Relaxed surfaces of PrNiSn2 (Cmcm)

Miller indices refer to the conventional cell with roughly a = 4.5 Å, b = 17.9 Å, c = 4.5 Å. A slab's termination, or an adsorbate's site, needn't be the most stable one. Unless it was free, the lattice is the bulk crystal's, which may come from another functional.

A (131) slab (8 Ni, 8 Pr and 16 Sn atoms), relaxed in r2SCAN:
32
Lattice="6.3662 0 0 -1.6331 10.2705 0 0 0 25.6928" pbc="T T F"
Ni 2.288 0.34 8.381
Sn 0.43 4.667 8.358
Sn -0.951 8.692 8.468
Sn 2.372 8.774 8.496
Pr 5.615 1.494 8.599
Sn 2.483 2.764 8.633
Pr 3.841 5.819 8.994
Ni 0.757 6.92 9.378
Ni 3.915 9.177 10.637
Pr 2.331 0.116 11.118
Sn 3.88 3.335 11.166
Sn -0.809 7.394 11.402
Sn 2.286 7.389 11.419
Pr 0.742 4.384 11.696
Sn 5.486 1.065 11.807
Ni 3.937 5.579 12.228
Ni 0.741 7.651 13.465
Sn 0.824 1.894 13.886
Pr 3.935 8.846 13.997
Sn -0.88 5.836 14.291
Sn 2.391 5.841 14.274
Sn 0.797 9.895 14.527
Pr 3.98 2.843 14.575
Ni 0.763 4.053 15.056
Ni 3.921 6.309 16.315
Pr 0.836 7.411 16.699
Sn 3.828 0.196 17.059
Pr 0.696 1.465 17.094
Sn 2.305 4.456 17.197
Sn 5.629 4.538 17.225
Ni 4.022 2.619 17.312
Sn 4.248 8.562 17.335

A (110) slab (6 Ni, 6 Pr and 12 Sn atoms), relaxed in r2SCAN:
24
Lattice="4.5211 0 0 0 9.3654 0 0 0 27.6663" pbc="T T F"
Pr 1.13 3.049 8.142
Sn 3.391 5.482 8.161
Sn 1.13 9.043 8.703
Ni 1.13 6.552 8.777
Sn 3.391 1.17 9.843
Ni 3.391 3.653 10.201
Sn 1.13 4.903 10.628
Pr 3.391 7.391 10.995
Pr 1.13 1.899 12.225
Sn 3.391 4.403 12.709
Ni 1.13 5.615 13.07
Sn 1.13 8.063 13.395
Sn 3.391 0.23 14.271
Ni 3.391 2.678 14.596
Sn 1.13 3.89 14.957
Pr 3.391 6.394 15.441
Pr 1.13 0.902 16.671
Sn 3.391 3.39 17.038
Ni 1.13 4.64 17.465
Sn 1.13 7.122 17.823
Ni 3.391 1.741 18.889
Sn 3.391 8.616 18.963
Sn 1.13 2.811 19.506
Pr 3.391 5.244 19.524

A (001) slab (6 Ni, 6 Pr and 12 Sn atoms), relaxed in r2SCAN:
24
Lattice="4.4819 0 0 -2.241 9.0933 0 0 0 26.8628" pbc="T T F"
Sn 2.241 4.584 7.613
Sn 0 8.369 7.562
Pr 0 2.072 7.939
Ni 0 5.873 7.959
Pr 2.241 7.128 9.945
Sn 2.241 0.798 9.98
Ni 2.241 3.289 10.019
Sn 0 4.547 10.053
Pr 0 1.993 12.304
Sn 2.241 4.525 12.292
Ni 0 5.785 12.297
Sn 0 8.247 12.3
Sn 2.241 0.846 14.563
Ni 2.241 3.308 14.565
Sn 0 4.568 14.57
Pr 2.241 7.1 14.559
Sn 2.241 4.546 16.81
Ni 0 5.804 16.844
Pr 0 1.966 16.918
Sn 0 8.296 16.883
Ni 2.241 3.221 18.904
Pr 2.241 7.021 18.924
Sn 0 4.509 19.25
Sn 2.241 0.724 19.3

A (151) slab (20 Ni, 20 Pr and 40 Sn atoms), relaxed in r2SCAN:
80
Lattice="12.1789 0 0 -1.5914 12.6325 0 0 0 27.6044" pbc="T T F"
Sn 6.308 0.227 7.827
Sn 2.465 11.173 7.981
Pr 6.89 3.263 8.76
Sn 9.036 8.456 8.783
Pr 5.984 9.809 8.777
Sn 9.961 2.143 8.897
Sn 9.592 5.168 8.87
Sn 8.86 11.485 8.908
Ni 12.053 0.782 9.186
Ni 11.145 7.119 9.205
Ni 8.275 0.189 9.365
Ni 7.441 6.528 9.432
Pr 0.583 3.855 9.632
Pr -0.288 10.179 9.55
Sn 2.253 0.751 9.788
Sn 1.334 7.066 9.872
Sn 3.852 3.117 10.085
Sn 3.034 9.371 10.177
Pr 4.403 6.204 11.003
Ni 9.703 3.69 11.084
Ni 8.893 9.962 11.069
Pr 3.66 12.586 11.067
Sn 8.052 1.803 11.421
Sn 7.583 5.022 11.442
Sn 7.193 8.123 11.389
Sn 6.808 11.354 11.474
Ni 5.816 3.119 11.721
Ni 5.015 9.491 11.723
Pr 11.202 0.628 11.827
Pr 10.384 6.946 11.847
Sn 11.634 3.858 12.595
Sn 1.398 5.974 12.606
Sn 10.824 10.179 12.585
Sn 0.61 12.28 12.559
Pr 2.734 2.837 13.308
Pr 1.923 9.167 13.32
Ni 8.013 0.27 13.494
Ni 7.242 6.589 13.478
Sn 5.862 1.62 13.837
Sn 5.522 4.696 13.767
Sn 5.076 7.935 13.778
Sn 4.716 11.014 13.826
Ni 3.37 6.047 14.111
Ni 2.549 12.36 14.126
Pr 8.65 3.479 14.296
Pr 7.869 9.782 14.285
Sn 9.986 0.342 14.999
Sn -0.251 2.459 15.009
Sn 9.182 6.668 15.046
Sn -1.032 8.77 15.02
Pr 0.181 5.689 15.778
Pr -0.592 12.003 15.758
Ni 5.567 3.198 15.883
Ni 4.777 9.457 15.881
Sn 2.984 7.594 16.13
Sn 3.801 1.294 16.163
Sn 3.331 4.513 16.183
Sn 2.599 10.826 16.216
Ni 1.68 2.627 16.521
Pr 6.132 6.362 16.538
Ni 0.899 8.987 16.536
Pr 6.98 0.113 16.602
Sn 6.758 9.578 17.427
Sn 7.531 3.199 17.52
Sn 8.458 11.883 17.733
Sn 9.13 5.565 17.817
Pr 10.8 2.462 17.973
Pr 10.08 8.77 18.054
Ni 3.109 6.127 18.239
Ni 2.35 12.421 18.173
Ni -0.67 5.535 18.419
Ni -1.353 11.83 18.4
Sn 1.791 1.149 18.735
Sn 1.422 4.173 18.707
Sn 0.931 7.464 18.696
Pr 4.493 3.053 18.845
Pr 3.808 9.139 18.827
Sn 0.756 10.493 18.821
Sn 7.327 7.775 19.624
Sn 5.075 6.089 19.777

A (131) slab with H added as an adsorbate (1 H, 6 Ni, 6 Pr and 12 Sn atoms), relaxed in RPBE with the first 13 atoms held:
25
Lattice="6.4686 0 0 -1.6932 10.4314 0 0 0 22.986" pbc="T T F"
Ni 2.319 0.328 7.073
Sn 2.593 2.815 7.137
Sn 0.405 4.717 7.18
Sn -1.015 8.803 7.231
Sn 2.399 8.904 7.25
Pr 5.733 1.493 7.417
Pr 3.845 5.89 7.778
Ni 0.757 7.03 8.157
Ni 3.92 9.342 9.5
Pr 2.406 0.115 9.859
Sn 3.816 3.316 9.853
Sn -0.87 7.468 10.206
Sn 2.259 7.475 10.28
Sn 5.715 1.196 10.624
Pr 0.672 4.413 10.59
Ni 3.951 5.594 11.025
Ni 0.604 7.965 12.303
Pr 4.038 9.05 12.72
Pr 3.799 3.038 13.13
Sn 2.412 6.215 13.212
Sn -0.899 5.991 13.27
Sn 0.978 10.256 13.311
Sn 0.459 1.706 13.352
Ni 0.963 4.161 13.607
H 2.044 3.656 14.607

A (131) slab with H added as an adsorbate (1 H, 6 Ni, 6 Pr and 12 Sn atoms), relaxed in RPBE with the first 13 atoms held:
25
Lattice="6.4686 0 0 -1.6932 10.4314 0 0 0 22.986" pbc="T T F"
Ni 2.319 0.328 7.073
Sn 2.593 2.815 7.137
Sn 0.405 4.717 7.18
Sn -1.015 8.803 7.231
Sn 2.399 8.904 7.25
Pr 5.733 1.493 7.417
Pr 3.845 5.89 7.778
Ni 0.757 7.03 8.157
Ni 3.92 9.342 9.5
Pr 2.406 0.115 9.859
Sn 3.816 3.316 9.853
Sn -0.87 7.468 10.206
Sn 2.259 7.475 10.28
Sn 5.74 1.194 10.628
Pr 0.623 4.408 10.608
Ni 3.931 5.615 10.989
Ni 0.72 7.888 12.406
Pr 3.974 9.035 12.697
Pr 3.863 2.914 13.079
Sn 2.427 5.856 13.203
Sn 5.434 6.08 13.312
Sn 0.951 10.274 13.272
Sn 0.448 1.656 13.401
Ni 0.581 4.134 13.412
H 1.885 7.819 13.537

A (131) slab with H added as an adsorbate (1 H, 6 Ni, 6 Pr and 12 Sn atoms), relaxed in RPBE with the first 13 atoms held:
25
Lattice="6.4686 0 0 -1.6932 10.4314 0 0 0 22.986" pbc="T T F"
Ni 2.319 0.328 7.073
Sn 2.593 2.815 7.137
Sn 0.405 4.717 7.18
Sn -1.015 8.803 7.231
Sn 2.399 8.904 7.25
Pr 5.733 1.493 7.417
Pr 3.845 5.89 7.778
Ni 0.757 7.03 8.157
Ni 3.92 9.342 9.5
Pr 2.406 0.115 9.859
Sn 3.816 3.316 9.853
Sn -0.87 7.468 10.206
Sn 2.259 7.475 10.28
Sn 5.794 1.238 10.6
Pr 0.668 4.41 10.623
Ni 3.928 5.603 10.986
Ni 0.624 7.907 12.303
Pr 3.973 9.067 12.66
Pr 3.756 3.073 13.051
Sn 5.442 6.07 13.229
Sn 2.375 6.167 13.251
Sn 0.321 1.729 13.388
Ni 0.737 4.201 13.395
Sn 0.865 10.214 13.408
H 0.789 10.101 15.174

A (131) slab with S added as an adsorbate (6 Ni, 6 Pr, 1 S and 12 Sn atoms), relaxed in RPBE with the first 13 atoms held:
25
Lattice="6.4686 0 0 -1.6932 10.4314 0 0 0 22.986" pbc="T T F"
Ni 2.319 0.328 7.073
Sn 2.593 2.815 7.137
Sn 0.405 4.717 7.18
Sn -1.015 8.803 7.231
Sn 2.399 8.904 7.25
Pr 5.733 1.493 7.417
Pr 3.845 5.89 7.778
Ni 0.757 7.03 8.157
Ni 3.92 9.342 9.5
Pr 2.406 0.115 9.859
Sn 3.816 3.316 9.853
Sn -0.87 7.468 10.206
Sn 2.259 7.475 10.28
Sn 5.681 1.169 10.61
Pr 0.69 4.432 10.578
Ni 3.911 5.597 10.939
Ni 0.718 7.809 12.327
Sn 0.995 1.784 12.795
Pr 3.853 9.085 12.803
Pr 4.113 2.868 13.158
Sn 5.406 6.051 13.179
Sn 2.426 6.013 13.278
Ni 0.643 4.174 13.402
Sn 0.517 9.748 13.932
S 4.364 0.451 14.669

A (131) slab with S added as an adsorbate (6 Ni, 6 Pr, 1 S and 12 Sn atoms), relaxed in RPBE with the first 13 atoms held:
25
Lattice="6.4686 0 0 -1.6932 10.4314 0 0 0 22.986" pbc="T T F"
Ni 2.319 0.328 7.073
Sn 2.593 2.815 7.137
Sn 0.405 4.717 7.18
Sn -1.015 8.803 7.231
Sn 2.399 8.904 7.25
Pr 5.733 1.493 7.417
Pr 3.845 5.89 7.778
Ni 0.757 7.03 8.157
Ni 3.92 9.342 9.5
Pr 2.406 0.115 9.859
Sn 3.816 3.316 9.853
Sn -0.87 7.468 10.206
Sn 2.259 7.475 10.28
Sn 5.713 1.189 10.604
Pr 0.691 4.418 10.624
Ni 3.892 5.585 11.072
Ni 0.636 7.97 12.314
Pr 4.052 9.097 12.717
Sn 0.556 1.759 13.205
Pr 3.9 3.058 13.19
Sn -0.924 6.08 13.209
Sn 2.442 6.295 13.312
Sn 1.002 10.263 13.317
Ni 0.778 4.229 13.666
S 2.441 4.427 15.11

A (131) slab (6 Ni, 6 Pr and 12 Sn atoms), relaxed in RPBE with the first 13 atoms held:
24
Lattice="6.4686 0 0 -1.6932 10.4314 0 0 0 22.986" pbc="T T F"
Ni 2.319 0.328 7.073
Sn 2.593 2.815 7.137
Sn 0.405 4.717 7.18
Sn -1.015 8.803 7.231
Sn 2.399 8.904 7.25
Pr 5.733 1.493 7.417
Pr 3.845 5.89 7.778
Ni 0.757 7.03 8.157
Ni 3.92 9.342 9.5
Pr 2.406 0.115 9.859
Sn 3.816 3.316 9.853
Sn -0.87 7.468 10.206
Sn 2.259 7.475 10.28
Sn 5.727 1.195 10.634
Pr 0.672 4.401 10.629
Ni 3.938 5.6 10.985
Ni 0.629 7.91 12.33
Pr 4.014 9.05 12.709
Pr 3.817 3.019 13.07
Sn 5.458 6.039 13.24
Sn 2.4 6.134 13.256
Sn 0.98 10.224 13.302
Sn 0.482 1.691 13.356
Ni 0.757 4.178 13.411
